Relaxed surfaces of Ag2HgGeTe2Se2 (C2)

Miller indices refer to the conventional cell with roughly a = 13.8 Å, b = 6.3 Å, c = 6.2 Å, beta = 115.9°. A slab's termination, or an adsorbate's site, needn't be the most stable one. Unless it was free, the lattice is the bulk crystal's, which may come from another functional.

A (100) slab (8 Ag, 4 Ge, 4 Hg, 8 Se and 8 Te atoms), relaxed in r2SCAN+rVV10 with the first 10 atoms held:
32
Lattice="6.0231 0 0 0 5.9959 0 0 0 38.7496" pbc="T T F"
Ge 2.786 0.151 16.324
Hg 5.75 3.149 16.324
Se 1.565 4.655 17.677
Te 4.337 1.422 17.954
Ag 3.206 3.477 19.346
Ag 0.195 5.969 19.403
Te 1.325 2.029 20.795
Se 4.577 4.792 21.073
Hg 2.739 0.302 22.426
Ge 5.797 3.3 22.426
Ag 5.803 5.946 8.246
Te 1.447 1.924 8.374
Se 4.264 4.081 8.627
Hg 2.746 5.994 9.979
Ge 5.802 3.018 10.101
Se 4.654 1.43 11.452
Te 1.263 4.385 11.766
Ag 3.149 2.796 13.023
Ag 0.131 0.376 13.368
Te 4.272 4.805 14.638
Se 1.634 1.705 14.939
Se 4.645 1.746 23.81
Te 1.26 4.642 24.112
Ag 3.142 3.075 25.382
Ag 0.137 0.655 25.726
Te 4.274 5.062 26.983
Se 1.643 2.021 27.298
Ge 2.791 0.433 28.649
Hg 5.757 3.453 28.771
Se 1.252 5.365 30.123
Te 4.458 1.527 30.376
Ag 2.791 3.501 30.504
